Relaxed structures from a DFT study of these cases:
- the reaction O-H* + Ru(EtCp)2 → O-Ru(EtCp)* + EtCpH (Ru(EtCp)2 = bis(ethylcyclopentadienyl)ruthenium) at a full inhibitor layer of acetic acid (bound by AcOH + OH* → C2H3O2* + H2O; 6.7 per nm²), less one molecule per cell, on amorphous HfO2 with 6.7 OH per nm²
- the reaction [C2H3O2]* + Ru(EtCp)2 → EtCp* + [C2H3O2]Ru(EtCp)* (Ru(EtCp)2 = bis(ethylcyclopentadienyl)ruthenium) at a full inhibitor layer of acetic acid (bound by AcOH + OH* → C2H3O2* + H2O; 6.7 per nm²), less one molecule per cell, on amorphous HfO2 with 6.7 OH per nm²
- bis(ethylcyclopentadienyl)ruthenium adsorbed on a full inhibitor layer of acetic acid (bound by AcOH + OH* → C2H3O2* + H2O; 6.7 per nm²), less one molecule per cell, on amorphous HfO2 with 6.7 OH per nm²
- bis(ethylcyclopentadienyl)ruthenium adsorbed on a full inhibitor layer of acetic acid (bound by AcOH + OH* → C2H3O2* + H2O; 6.7 per nm²) on amorphous HfO2 with 6.7 OH per nm²

They can include metastable forms and reference structures, such as a clean host or a free molecule. Learned potentials proposed many of the starting structures, and made any amorphous part.

A slab (C30H48Hf28O71Ru), relaxed in r2SCAN+rVV10 with the first 49 atoms held:
178
Lattice="11.0452 0 0 -0.3012 10.8186 0 0 0 35" pbc="T T F"
H 3.936 6.808 6
O 4.147 7.473 6.655
H 0.503 1.544 7.021
H 2.618 3.776 7.005
O 1.034 0.885 7.479
O 1.971 3.436 7.627
H 6.892 8.544 7.691
O 1.544 9.102 7.869
O 9.528 8.735 8.066
Hf 3.057 7.979 8.209
H 4.377 10.627 8.22
O 2.018 6.307 8.3
O 4.565 9.685 8.311
O 6.901 8.257 8.61
Hf -0.088 9.996 8.559
O 10.165 4.413 8.75
Hf 2.333 1.742 8.914
O 4.261 1.958 8.916
Hf 1.026 4.792 8.981
H 6.879 6.044 8.958
O 9.872 0.572 9.287
O 6.962 5.309 9.578
O 7.571 2.533 9.751
Hf 8.725 8.243 9.782
O 1.72 0.124 9.932
Hf 5.617 9.168 10.042
O 1.548 3.061 10.13
Hf 8.717 4.309 10.109
O 3.958 7.954 10.117
Hf 5.618 2.347 10.356
O 9.403 6.454 10.389
O 10.53 9.066 10.431
O 5.564 0.263 10.567
Hf 8.797 1.012 10.78
O 7.66 9.826 10.836
O 0.983 5.385 10.872
O 5.046 4.194 10.951
O 6.887 7.56 10.973
O 9.74 2.813 11.216
Hf 6.206 5.764 11.69
O 1.466 8.172 11.661
Hf 0.733 10.249 11.7
Hf -0.152 6.857 11.828
Hf 0.517 3.438 11.92
O 7.726 4.499 11.956
O 4.279 2.079 12.061
O 6.846 1.814 12.203
Hf 3.387 7.977 12.179
O 5.192 9.052 12.168
O 9.962 0.156 12.211
O 0.989 1.48 12.333
O 4.175 6.109 12.342
O 10.296 5.021 12.57
O 2.808 10.174 12.555
Hf 5.179 0.302 12.672
Hf 4.025 4 12.702
O 9.4 8.084 12.786
Hf 7.401 8.68 12.771
O 2.132 3.857 13.304
O 6.772 6.818 13.453
O 6.675 10.449 13.512
Hf 7.379 3.125 13.657
O 5.635 4.106 13.748
O 0.409 9.865 13.697
Hf 10.674 1.023 13.922
O 0.445 6.823 13.895
O 10.902 3.083 14.166
O 3.034 8.143 14.22
O 8.745 1.685 14.262
O 4.273 0.474 14.544
Hf 10.26 5.097 14.536
Hf 2.22 10.064 14.645
O 8.265 4.652 14.772
Hf 10.15 8.595 14.9
O 7.931 8.713 14.863
O 1.477 1.112 15.058
Hf 7.882 0.078 15.246
Hf 1.719 3.106 15.205
O 6.502 1.811 15.305
O 9.595 10.541 15.293
O 3.555 5.607 15.355
Hf 7.436 6.644 15.374
O 9.447 6.727 15.404
Hf 1.922 6.829 15.355
O 0.905 4.959 15.671
O 1.043 8.63 15.809
O 3.637 2.981 15.947
O 5.638 7.75 16.007
O 5.725 9.973 16.121
Hf 4.859 1.345 16.289
O 6.277 5.179 16.587
C 5.474 8.826 16.631
O 3.011 10.473 16.688
H 8.353 3.06 16.776
Hf 3.994 4.84 17.057
O 9.674 8.667 17.103
O 0.949 2.777 17.226
C 6.595 4.12 17.24
O 8.087 0.415 17.378
O 2.5 6.632 17.44
O 7.881 7.342 17.384
O 5.604 3.385 17.558
C 7.99 3.735 17.554
H 8.625 4.618 17.607
H 0.667 0.142 17.685
C 2.757 0.24 17.717
C 8.859 8.043 17.814
O 6.03 0.907 18.096
O 0.365 6.526 18.064
H 4.208 8.018 18.138
C 5.016 8.741 18.052
H 1.108 9.456 18.144
O 3.342 1.243 18.156
O 2.457 4.055 18.242
C 7.245 0.643 18.294
C 1.412 3.326 18.252
C 1.185 10.534 18.274
C 1.53 6.678 18.362
H 7.997 3.224 18.513
H 4.747 9.704 18.472
H 5.871 8.324 18.594
O 4.698 5.709 18.827
H 1.38 0.028 19.312
C 9.008 8.101 19.309
H 10.895 2.509 19.457
O 6.761 5.195 19.525
C 0.73 3.137 19.566
H 9.324 7.113 19.647
H 9.749 8.843 19.599
C 7.708 0.593 19.719
C 5.7 5.786 19.66
H 8.794 0.599 19.779
H 4.888 2.892 19.763
C 1.989 6.95 19.764
H 2.511 7.909 19.803
H 8.044 8.31 19.776
H 0.446 4.115 19.959
H 2.71 6.187 20.054
H 7.035 10.487 20.171
H 7.263 1.413 20.285
H 1.439 2.696 20.27
H 1.135 6.967 20.438
H 4.84 7.529 20.61
H 4.893 0.396 20.715
C 4.41 2.57 20.674
C 5.456 6.669 20.865
C 4.414 1.24 21.188
H 6.406 6.988 21.291
H 3.44 4.431 21.457
H 8.018 3.301 21.591
C 3.658 3.381 21.578
H 4.924 6.085 21.62
H 4.223 9.34 22.183
C 3.676 1.214 22.415
C 7.488 3.128 22.516
Ru 5.38 2.571 22.628
C 3.207 2.548 22.651
H 7.796 0.945 22.926
H 2.093 10.422 22.92
H 6.693 5.159 22.975
C 7.365 1.89 23.219
C 4.113 9.735 23.195
C 3.358 0.013 23.251
C 6.779 4.121 23.254
H 2.602 2.858 23.49
H 5.084 10.121 23.511
H 3.841 8.9 23.844
H 3.946 5.096 24.212
H 3.21 0.336 24.285
C 6.578 2.126 24.389
C 6.206 3.51 24.416
H 5.276 6.18 24.63
C 4.624 5.393 25.015
H 6.309 1.393 25.136
C 5.43 4.192 25.499
H 4.035 5.82 25.828
H 4.764 3.459 25.964
H 6.125 4.515 26.284

A slab (C30H48Hf28O71Ru), relaxed in r2SCAN+rVV10 with the first 49 atoms held:
178
Lattice="11.0452 0 0 -0.3012 10.8186 0 0 0 35" pbc="T T F"
H 3.936 6.808 6
O 4.147 7.473 6.655
H 0.503 1.544 7.021
H 2.618 3.776 7.005
O 1.034 0.885 7.479
O 1.971 3.436 7.627
H 6.892 8.544 7.691
O 1.544 9.102 7.869
O 9.528 8.735 8.066
Hf 3.057 7.979 8.209
H 4.377 10.627 8.22
O 2.018 6.307 8.3
O 4.565 9.685 8.311
O 6.901 8.257 8.61
Hf -0.088 9.996 8.559
O 10.165 4.413 8.75
Hf 2.333 1.742 8.914
O 4.261 1.958 8.916
Hf 1.026 4.792 8.981
H 6.879 6.044 8.958
O 9.872 0.572 9.287
O 6.962 5.309 9.578
O 7.571 2.533 9.751
Hf 8.725 8.243 9.782
O 1.72 0.124 9.932
Hf 5.617 9.168 10.042
O 1.548 3.061 10.13
Hf 8.717 4.309 10.109
O 3.958 7.954 10.117
Hf 5.618 2.347 10.356
O 9.403 6.454 10.389
O 10.53 9.066 10.431
O 5.564 0.263 10.567
Hf 8.797 1.012 10.78
O 7.66 9.826 10.836
O 0.983 5.385 10.872
O 5.046 4.194 10.951
O 6.887 7.56 10.973
O 9.74 2.813 11.216
Hf 6.206 5.764 11.69
O 1.466 8.172 11.661
Hf 0.733 10.249 11.7
Hf -0.152 6.857 11.828
Hf 0.517 3.438 11.92
O 7.726 4.499 11.956
O 4.279 2.079 12.061
O 6.846 1.814 12.203
Hf 3.387 7.977 12.179
O 5.192 9.052 12.168
O 9.963 0.156 12.211
O 0.989 1.481 12.332
O 4.175 6.109 12.335
O 10.296 5.021 12.571
O 2.808 10.176 12.556
Hf 5.181 0.302 12.672
Hf 4.026 4 12.702
O 9.4 8.084 12.789
Hf 7.401 8.68 12.773
O 2.132 3.856 13.302
O 6.773 6.82 13.454
O 6.674 10.449 13.515
Hf 7.381 3.125 13.658
O 5.637 4.106 13.747
O 0.41 9.866 13.697
Hf 10.676 1.023 13.923
O 0.444 6.823 13.896
O 10.904 3.082 14.169
O 3.033 8.142 14.22
O 8.746 1.684 14.261
O 4.28 0.469 14.548
Hf 10.26 5.096 14.537
Hf 2.222 10.065 14.643
O 8.265 4.653 14.772
Hf 10.151 8.595 14.9
O 7.931 8.713 14.866
O 1.481 1.114 15.056
Hf 7.884 0.078 15.249
Hf 1.724 3.109 15.203
O 6.503 1.812 15.305
O 3.549 5.604 15.339
O 9.597 10.541 15.293
Hf 7.437 6.646 15.377
O 9.449 6.728 15.403
Hf 1.919 6.829 15.353
O 0.904 4.956 15.672
O 1.047 8.633 15.809
O 3.645 2.983 15.945
O 5.639 7.742 16.03
O 5.731 9.965 16.137
Hf 4.863 1.347 16.291
O 6.271 5.174 16.57
C 5.479 8.82 16.652
O 3.014 10.479 16.689
H 8.354 3.065 16.804
Hf 4.004 4.849 17.045
O 9.676 8.67 17.105
O 0.962 2.77 17.233
C 6.594 4.129 17.247
O 8.096 0.43 17.37
O 2.506 6.615 17.439
O 7.889 7.339 17.385
O 5.607 3.399 17.584
C 7.992 3.76 17.565
H 8.623 4.646 17.591
H 0.663 0.101 17.666
C 2.753 0.232 17.718
C 8.867 8.039 17.816
O 0.36 6.54 18.021
O 6.037 0.913 18.085
H 4.155 8.065 18.133
C 5.008 8.738 18.072
H 1.124 9.431 18.138
O 3.328 1.239 18.167
O 2.491 4.032 18.242
C 7.251 0.655 18.287
C 1.462 3.28 18.261
C 1.522 6.656 18.347
C 1.184 10.51 18.266
H 8.005 3.276 18.538
H 4.79 9.708 18.505
H 5.824 8.255 18.62
O 4.678 5.707 18.827
H 1.356 0.003 19.302
C 9.008 8.099 19.312
H 0.009 2.342 19.52
O 6.751 5.248 19.533
C 0.856 3.018 19.599
H 9.852 8.723 19.599
C 7.72 0.619 19.709
C 5.63 5.702 19.718
H 9.141 7.083 19.684
H 8.786 0.413 19.765
C 1.954 6.872 19.767
H 2.575 7.768 19.837
H 8.085 8.483 19.753
H 0.537 3.968 20.033
H 4.416 3.153 20.14
H 2.575 6.034 20.082
H 7.473 1.565 20.195
H 1.63 2.602 20.25
H 6.857 10.672 20.249
H 3.739 0.582 20.411
H 1.078 6.972 20.404
C 4.784 2.486 20.905
H 4.709 7.241 20.911
C 4.423 1.115 21.052
C 5.24 6.299 21.051
H 4.557 5.611 21.559
H 6.121 6.447 21.672
C 5.735 2.794 21.923
H 5.511 9.381 21.909
H 1.602 10.513 21.853
H 6.219 3.747 22.072
H 0.265 0.236 22.219
C 5.145 0.559 22.153
H 0.988 2.511 22.358
H 3.827 9.529 22.357
H 0.44 9.404 22.605
C 4.823 9.937 22.56
C 0.79 10.437 22.579
C 5.957 1.61 22.694
Ru 3.866 2.176 22.877
C 1.728 2.554 23.14
H 2.375 4.697 23.088
H 6.628 1.524 23.536
C 2.459 3.716 23.532
C 1.565 0.071 23.955
C 2.12 1.462 23.98
C 5.203 9.683 24.012
H 6.229 9.997 24.213
H 5.129 8.622 24.254
H 2.028 10.201 24.329
C 3.306 3.355 24.623
H 0.73 0.01 24.664
H 4.548 10.239 24.684
C 3.095 1.969 24.898
H 3.982 4.011 25.149
H 3.582 1.397 25.674

A slab (C30H48Hf28O71Ru), relaxed in r2SCAN+rVV10 with the first 49 atoms held:
178
Lattice="11.0452 0 0 -0.3012 10.8186 0 0 0 35" pbc="T T F"
H 3.936 6.808 6
O 4.147 7.473 6.655
H 0.503 1.544 7.021
H 2.618 3.776 7.005
O 1.034 0.885 7.479
O 1.971 3.436 7.627
H 6.892 8.544 7.691
O 1.544 9.102 7.869
O 9.528 8.735 8.066
Hf 3.057 7.979 8.209
H 4.377 10.627 8.22
O 2.018 6.307 8.3
O 4.565 9.685 8.311
O 6.901 8.257 8.61
Hf -0.088 9.996 8.559
O 10.165 4.413 8.75
Hf 2.333 1.742 8.914
O 4.261 1.958 8.916
Hf 1.026 4.792 8.981
H 6.879 6.044 8.958
O 9.872 0.572 9.287
O 6.962 5.309 9.578
O 7.571 2.533 9.751
Hf 8.725 8.243 9.782
O 1.72 0.124 9.932
Hf 5.617 9.168 10.042
O 1.548 3.061 10.13
Hf 8.717 4.309 10.109
O 3.958 7.954 10.117
Hf 5.618 2.347 10.356
O 9.403 6.454 10.389
O 10.53 9.066 10.431
O 5.564 0.263 10.567
Hf 8.797 1.012 10.78
O 7.66 9.826 10.836
O 0.983 5.385 10.872
O 5.046 4.194 10.951
O 6.887 7.56 10.973
O 9.74 2.813 11.216
Hf 6.206 5.764 11.69
O 1.466 8.172 11.661
Hf 0.733 10.249 11.7
Hf -0.152 6.857 11.828
Hf 0.517 3.438 11.92
O 7.726 4.499 11.956
O 4.279 2.079 12.061
O 6.846 1.814 12.203
Hf 3.387 7.977 12.179
O 5.192 9.052 12.168
O 9.963 0.155 12.211
O 0.989 1.481 12.331
O 4.175 6.109 12.336
O 10.296 5.021 12.571
O 2.809 10.176 12.558
Hf 5.179 0.302 12.672
Hf 4.026 4 12.702
O 9.401 8.083 12.789
Hf 7.401 8.68 12.772
O 2.132 3.856 13.302
O 6.772 6.82 13.453
O 6.675 10.45 13.512
Hf 7.381 3.126 13.656
O 5.636 4.104 13.748
O 0.411 9.865 13.698
Hf 10.676 1.023 13.922
O 0.444 6.823 13.897
O 10.904 3.082 14.168
O 3.033 8.142 14.221
O 8.746 1.685 14.26
O 4.28 0.472 14.549
Hf 10.261 5.096 14.537
Hf 2.221 10.066 14.647
O 8.266 4.654 14.77
Hf 10.151 8.595 14.9
O 7.931 8.713 14.863
O 1.48 1.114 15.052
Hf 7.884 0.079 15.245
Hf 1.725 3.107 15.203
O 6.507 1.811 15.313
O 3.55 5.602 15.345
O 9.597 10.541 15.291
Hf 7.436 6.645 15.375
O 9.447 6.727 15.404
Hf 1.919 6.829 15.356
O 0.905 4.955 15.673
O 1.048 8.634 15.811
O 3.645 2.978 15.951
O 5.637 7.749 16.025
O 5.731 9.973 16.13
Hf 4.862 1.346 16.294
O 6.267 5.167 16.564
C 5.473 8.828 16.642
O 3.009 10.495 16.691
H 8.347 3.058 16.79
Hf 3.999 4.847 17.052
O 9.676 8.67 17.104
O 0.963 2.765 17.226
C 6.592 4.127 17.247
O 8.106 0.42 17.375
O 2.498 6.605 17.442
O 7.883 7.345 17.379
O 5.607 3.4 17.596
C 7.993 3.754 17.553
H 8.627 4.638 17.574
H 0.679 0.073 17.663
C 2.767 0.239 17.739
C 8.863 8.041 17.813
O 0.352 6.533 18.027
O 6.049 0.91 18.094
H 4.187 8.037 18.145
C 5 8.755 18.06
O 3.362 1.229 18.197
O 2.476 4.036 18.245
H 1.159 9.436 18.201
C 7.267 0.66 18.289
C 1.432 3.304 18.255
C 1.198 10.521 18.289
C 1.516 6.632 18.354
H 8.014 3.272 18.527
H 4.734 9.723 18.469
H 5.847 8.341 18.617
O 4.705 5.749 18.804
H 1.358 0.047 19.312
C 8.996 8.107 19.309
H 10.955 2.427 19.467
O 6.793 5.302 19.468
C 0.752 3.107 19.569
C 5.704 5.832 19.638
H 9.87 8.686 19.597
C 7.739 0.662 19.713
H 9.066 7.088 19.694
H 8.093 8.55 19.736
H 8.812 0.498 19.774
C 1.956 6.813 19.775
H 0.401 4.078 19.927
H 2.582 7.702 19.858
H 2.573 5.965 20.074
H 7.453 1.608 20.179
H 5.042 1.329 20.278
H 1.476 2.731 20.294
H 4.173 3.853 20.292
H 6.91 10.701 20.268
H 1.086 6.907 20.421
H 4.811 7.504 20.677
C 5.415 6.623 20.892
H 3.094 9.761 20.889
C 4.512 1.799 21.094
C 4.046 3.145 21.096
H 6.345 6.904 21.383
H 4.847 5.981 21.572
H 7.527 4.546 21.683
C 2.996 9.665 21.974
H 3.132 8.614 22.239
H 1.977 9.954 22.238
C 4.118 1.178 22.322
H 8.17 1.986 22.267
C 3.35 3.37 22.326
H 5.03 10.25 22.394
C 7.266 4.012 22.586
H 2.874 4.291 22.629
C 4.019 10.559 22.677
Ru 5.416 2.865 22.776
C 7.585 2.651 22.882
C 3.387 2.154 23.079
C 6.502 4.523 23.68
H 6.106 5.524 23.755
H 3.947 10.438 23.761
H 2.946 1.991 24.051
C 7.013 2.327 24.15
H 7.08 1.373 24.652
C 6.336 3.485 24.654
H 3.705 4.191 25.29
H 4.74 5.546 25.733
C 5.662 3.593 25.985
C 4.458 4.527 26.004
H 5.359 2.591 26.301
H 6.398 3.937 26.723
H 4.007 4.561 26.997

A slab (C16H30Hf28O71), relaxed in r2SCAN+rVV10 with the first 49 atoms held:
145
Lattice="11.0452 0 0 -0.3012 10.8186 0 0 0 30" pbc="T T F"
H 3.936 6.808 6
O 4.147 7.473 6.655
H 0.503 1.544 7.021
H 2.618 3.776 7.005
O 1.034 0.885 7.479
O 1.971 3.436 7.627
H 6.892 8.544 7.691
O 1.544 9.102 7.87
O 9.528 8.735 8.066
Hf 3.057 7.979 8.209
H 4.377 10.627 8.22
O 2.018 6.307 8.3
O 4.565 9.685 8.312
O 6.901 8.257 8.61
Hf -0.088 9.996 8.559
O 10.165 4.413 8.75
Hf 2.333 1.742 8.914
O 4.261 1.958 8.916
Hf 1.026 4.792 8.981
H 6.879 6.044 8.958
O 9.872 0.572 9.287
O 6.962 5.309 9.578
O 7.571 2.533 9.751
Hf 8.725 8.243 9.782
O 1.72 0.124 9.932
Hf 5.617 9.168 10.042
O 1.548 3.061 10.13
Hf 8.717 4.309 10.109
O 3.958 7.954 10.117
Hf 5.618 2.347 10.356
O 9.403 6.454 10.389
O 10.53 9.066 10.431
O 5.564 0.263 10.567
Hf 8.797 1.012 10.78
O 7.66 9.826 10.836
O 0.983 5.385 10.872
O 5.046 4.194 10.951
O 6.887 7.56 10.973
O 9.74 2.813 11.216
Hf 6.206 5.764 11.69
O 1.466 8.172 11.661
Hf 0.733 10.249 11.7
Hf -0.152 6.857 11.828
Hf 0.517 3.438 11.92
O 7.726 4.499 11.956
O 4.279 2.079 12.061
O 6.846 1.814 12.203
Hf 3.387 7.977 12.179
O 5.192 9.052 12.168
O 9.964 0.155 12.21
O 0.989 1.482 12.332
O 4.175 6.109 12.338
O 10.297 5.022 12.571
O 2.809 10.175 12.559
Hf 5.18 0.301 12.674
Hf 4.026 3.998 12.7
O 9.4 8.083 12.787
Hf 7.401 8.679 12.772
O 2.133 3.858 13.305
O 6.772 6.819 13.452
O 6.676 10.449 13.513
Hf 7.378 3.123 13.659
O 0.411 9.864 13.698
O 5.632 4.101 13.751
Hf 10.674 1.023 13.921
O 0.443 6.826 13.898
O 10.902 3.083 14.166
O 3.035 8.142 14.222
O 8.746 1.685 14.262
Hf 10.259 5.097 14.536
O 4.279 0.473 14.551
Hf 2.221 10.068 14.648
O 8.264 4.654 14.768
Hf 10.152 8.593 14.901
O 7.933 8.713 14.863
O 1.476 1.113 15.053
Hf 7.884 0.079 15.247
Hf 1.72 3.107 15.2
O 6.504 1.808 15.308
O 9.597 10.541 15.293
O 3.551 5.601 15.361
Hf 7.435 6.647 15.374
O 9.446 6.727 15.406
Hf 1.922 6.828 15.355
O 0.903 4.957 15.67
O 1.048 8.632 15.812
O 3.631 2.97 15.964
O 5.638 7.755 16.006
O 5.73 9.977 16.133
Hf 4.864 1.346 16.301
O 6.269 5.18 16.573
C 5.472 8.827 16.635
O 3.007 10.508 16.695
H 8.349 3.057 16.779
Hf 3.99 4.831 17.064
O 9.675 8.667 17.104
O 0.946 2.774 17.223
C 6.594 4.128 17.235
O 8.103 0.42 17.379
O 2.48 6.619 17.444
O 7.878 7.346 17.381
C 7.993 3.753 17.542
H 0.671 0.099 17.643
O 5.608 3.392 17.566
H 8.628 4.637 17.564
C 2.759 0.245 17.745
C 8.857 8.044 17.813
C 4.99 8.738 18.048
O 6.046 0.912 18.097
O 0.342 6.513 18.061
H 4.142 8.059 18.104
O 3.352 1.227 18.218
H 1.131 9.445 18.159
C 7.261 0.658 18.293
C 1.404 3.32 18.252
O 2.454 4.041 18.257
C 1.179 10.527 18.27
C 1.508 6.658 18.363
H 8.013 3.27 18.515
H 4.764 9.706 18.483
H 5.809 8.263 18.597
O 4.686 5.723 18.814
H 1.329 0.034 19.298
C 8.99 8.111 19.309
H 10.957 2.397 19.47
O 6.748 5.209 19.515
C 0.689 3.153 19.553
H 9.839 8.727 19.598
C 7.733 0.643 19.719
C 5.665 5.751 19.676
H 9.11 7.095 19.688
H 8.068 8.508 19.741
H 8.797 0.43 19.78
H 0.234 4.113 19.811
C 1.962 6.905 19.77
H 2.57 7.811 19.815
H 2.604 6.081 20.084
H 7.503 1.607 20.177
H 1.403 2.896 20.335
H 6.868 10.709 20.274
H 1.1 6.998 20.426
H 4.874 7.464 20.717
C 5.36 6.515 20.945
H 6.272 6.677 21.515
H 4.661 5.932 21.551

A slab (C30H48Hf28O71Ru), relaxed in r2SCAN+rVV10 with the first 49 atoms held:
178
Lattice="11.0452 0 0 -0.3012 10.8186 0 0 0 35" pbc="T T F"
H 3.936 6.808 6
O 4.147 7.473 6.655
H 0.503 1.544 7.021
H 2.618 3.776 7.005
O 1.034 0.885 7.479
O 1.971 3.436 7.627
H 6.892 8.544 7.691
O 1.544 9.102 7.869
O 9.528 8.735 8.066
Hf 3.057 7.979 8.209
H 4.377 10.627 8.22
O 2.018 6.307 8.3
O 4.565 9.685 8.311
O 6.901 8.257 8.61
Hf -0.088 9.996 8.559
O 10.165 4.413 8.75
Hf 2.333 1.742 8.914
O 4.261 1.958 8.916
Hf 1.026 4.792 8.981
H 6.879 6.044 8.958
O 9.872 0.572 9.287
O 6.962 5.309 9.578
O 7.571 2.533 9.751
Hf 8.725 8.243 9.782
O 1.72 0.124 9.932
Hf 5.617 9.168 10.042
O 1.548 3.061 10.13
Hf 8.717 4.309 10.109
O 3.958 7.954 10.117
Hf 5.618 2.347 10.356
O 9.403 6.454 10.389
O 10.53 9.066 10.431
O 5.564 0.263 10.567
Hf 8.797 1.012 10.78
O 7.66 9.826 10.836
O 0.983 5.385 10.872
O 5.046 4.194 10.951
O 6.887 7.56 10.973
O 9.74 2.813 11.216
Hf 6.206 5.764 11.69
O 1.466 8.172 11.661
Hf 0.733 10.249 11.7
Hf -0.152 6.857 11.828
Hf 0.517 3.438 11.92
O 7.726 4.499 11.956
O 4.279 2.079 12.061
O 6.846 1.814 12.203
Hf 3.387 7.977 12.179
O 5.192 9.052 12.168
O 9.961 0.148 12.217
O 0.979 1.477 12.312
O 4.174 6.109 12.34
O 10.289 5.022 12.557
O 2.81 10.177 12.579
Hf 5.167 0.298 12.683
Hf 4.021 4.007 12.706
O 9.406 8.078 12.799
Hf 7.398 8.685 12.767
O 2.121 3.84 13.288
O 6.765 6.826 13.448
O 6.676 10.448 13.508
Hf 7.381 3.116 13.647
O 5.632 4.086 13.75
O 0.427 9.859 13.707
Hf 10.69 1.032 13.92
O 0.446 6.814 13.891
O 10.908 3.096 14.167
O 3.05 8.129 14.228
O 8.758 1.688 14.267
Hf 10.235 5.096 14.523
O 4.298 0.414 14.587
O 8.249 4.672 14.742
Hf 2.219 10.084 14.689
Hf 10.152 8.586 14.887
O 7.94 8.716 14.857
O 1.501 1.146 14.999
Hf 7.902 0.067 15.238
Hf 1.734 3.152 15.215
O 6.505 1.789 15.265
O 3.434 5.367 15.268
Hf 1.947 6.798 15.316
O 9.618 10.534 15.285
Hf 7.422 6.647 15.369
O 9.447 6.725 15.437
O 0.829 4.981 15.717
O 1.049 8.592 15.827
O 5.617 7.766 15.984
O 3.598 2.841 16.077
O 5.744 9.982 16.151
Hf 4.931 1.313 16.323
O 6.26 5.175 16.524
C 5.478 8.823 16.649
H 8.349 3.045 16.693
O 2.939 10.69 16.789
Hf 3.971 4.755 17.049
O 9.622 8.686 17.122
O 0.853 2.729 17.174
C 6.608 4.134 17.199
H 0.628 0.004 17.263
O 2.601 6.596 17.35
O 8.139 0.448 17.351
O 7.817 7.376 17.366
O 5.63 3.366 17.5
C 8.013 3.741 17.463
H 8.654 4.621 17.478
C 8.753 8.109 17.817
C 2.634 0.212 17.903
H 0.272 5.659 17.964
H 0.017 7.39 18.025
O 6.098 0.923 18.11
C 5.031 8.734 18.065
C 0.946 10.564 18.124
C 1.29 3.318 18.195
O 2.343 4.045 18.161
H 4.192 8.053 18.176
H 0.932 9.477 18.188
C 7.326 0.7 18.289
H 8.051 3.262 18.436
C 0.511 6.557 18.531
C 1.971 6.865 18.518
H 4.809 9.697 18.512
H 5.859 8.257 18.6
O 3.262 0.937 18.702
O 4.686 5.589 18.771
H 0.853 0.189 19.032
O 6.806 5.171 19.3
C 8.779 8.27 19.313
H 10.617 2.825 19.351
C 0.599 3.154 19.496
O 2.544 7.372 19.452
C 5.693 5.593 19.6
H 0.15 6.499 19.556
H 7.889 8.821 19.623
H 9.667 8.802 19.647
H 8.913 0.529 19.715
C 7.852 0.761 19.69
H 8.71 7.285 19.778
H 3.338 3.45 19.989
H 5.401 1.784 20.115
H 7.661 1.754 20.105
H 1.156 2.376 20.066
H 0.657 4.064 20.089
H 7.294 0.065 20.32
H 1.503 9.093 20.622
Ru 2.939 0.967 20.948
C 3.757 3.064 20.907
C 4.918 2.222 20.977
C 5.438 6.189 20.95
H 6.037 7.099 21.045
H 0.079 0.325 21.134
H 4.389 6.43 21.084
H 3.982 8.586 21.245
C 1.633 9.896 21.333
C 1.047 0.163 21.589
H 2.445 5.42 21.662
H 5.771 5.486 21.714
H 5.555 10.433 21.907
C 3.624 3.727 22.165
C 3.915 9.071 22.221
C 2.79 10.048 22.165
C 5.475 2.395 22.264
H 1.577 4.198 22.549
C 2.547 4.712 22.495
C 1.648 0.997 22.598
C 5.259 9.662 22.619
H 6.349 1.889 22.653
H 6.03 8.889 22.655
H 3.642 8.28 22.932
C 2.898 0.416 22.968
H 1.222 1.898 23.014
C 4.681 3.307 22.983
H 5.217 10.133 23.603
H 3.593 0.831 23.681
C 2.774 5.479 23.791
H 3.737 5.995 23.772
H 1.993 6.224 23.95
H 4.836 3.593 24.015
H 2.779 4.809 24.652
